Crystal record: Ag4Au2TaNbSe7S (Pm)

This crystal was modelled from Ag6TaNbS8 (P-4m2; itself a constructed crystal) by replacing 33.3% of the Ag by Au in an ordered pattern, then replacing 87.5% of the S by Se in an ordered pattern.

Our DFT code relaxed the cell in r2SCAN, with our DFT code's soft PAW datasets, plane waves to 500 eV, Gaussian smearing of 0.02 eV. That geometry also served for the hybrid HSE06 (VASP). A copy was also relaxed with PBEsol (our DFT code).

Computing times, on virtual CPUs of a shared AMD EPYC server
Method | k-points | One run
r2SCAN (our DFT code) | 3×3×4 | 82 s on 2 CPUs
PBEsol (our DFT code) | 3×3×4 | 80 s on 1 CPU
r2SCAN+SOC (our DFT code) | 3×3×4 | 61 s on 8 CPUs
mTASK (VASP) | 3×3×4 | not given
HSE06 (VASP) | 2×2×2 | not given
DD-RSH-CAM (our DFT code) | 2×2×2 | 75 s on 2 CPUs
One run is the wall time to compute the 16-atom cell from scratch, at fixed geometry with those k-points, plus any analysis of its bands, orbitals and charges, which differs between methods. One run of DD-RSH-CAM (our DFT code) leaves out the run for its permittivity.

The formation energy's elemental references include the S8 molecule.

The crystal is monoclinic, Pm (No. 6), with a = 5.994 Å, b = 8.741 Å, c = 8.860 Å, β = 90.9°. Its sites are Se 2c (0.267, 0.234, 0.999), 1a (0.736, 0, 0.770), 1a (0.745, 0, 0.232), 2c (0.262, 0.266, 0.496), 1b (0.737, 1/2, 0.729); S 1b (0.715, 1/2, 0.285); Nb 1a (0.504, 0, 0.000); Au 1a (0.004, 0, 0.002), 1b (0.998, 1/2, 0.494); Ag 2c (0.506, 0.250, 0.249), 2c (0.496, 0.250, 0.750); Ta 1b (0.496, 1/2, 0.499).

At 0 K, r2SCAN finds a vibration that is very soft or unstable.

Property | r2SCAN | HSE06 | PBEsol
Band gap (eV) | 1.39 | 2.03 | 1.04
Formation energy (eV/atom) | −0.466 | n/a | −0.367
Volume per atom (Å³) | 29.01 | n/a | 27.57
Bulk modulus (GPa) | n/a | n/a | 29
Harmonic-mean electron mass (m_e) | 0.412 | n/a | 0.345

In r2SCAN the gap is indirect. The hybrid DD-RSH-CAM in our DFT code disagrees on the band gap, giving 2.57 eV.